Relaxed surfaces of SbMgZnN3 (Cmc21)

Miller indices refer to the conventional cell with roughly a = 3.3 Å, b = 17.3 Å, c = 5.4 Å. A slab's termination, or an adsorbate's site, needn't be the most stable one. Unless it was free, the lattice is the bulk crystal's, which may come from another functional.

A (010) slab (4 Mg, 12 N, 4 Sb and 4 Zn atoms), relaxed in r2SCAN+rVV10:
24
Lattice="3.3365 0 0 0 5.4335 0 0 0 29.6254" pbc="T T F"
N 0 3.411 7.195
Mg 0 5.419 7.401
N 1.668 0.783 8.075
Sb 1.668 2.747 8.152
Zn 1.668 0.035 10.021
N 1.668 3.438 9.998
N 0 0.732 10.955
Zn 0 2.772 10.954
Sb 0 0.002 12.77
N 0 3.48 12.881
N 1.668 0.679 13.785
Mg 1.668 2.794 13.799
Mg 1.668 0.077 15.827
N 1.668 3.396 15.841
N 0 0.764 16.744
Sb 0 2.718 16.855
Zn 0 0.055 18.672
N 0 3.449 18.67
N 1.668 0.721 19.628
Zn 1.668 2.752 19.604
Sb 1.668 0.03 21.474
N 1.668 3.499 21.55
Mg 0 2.702 22.225
N 0 0.694 22.43
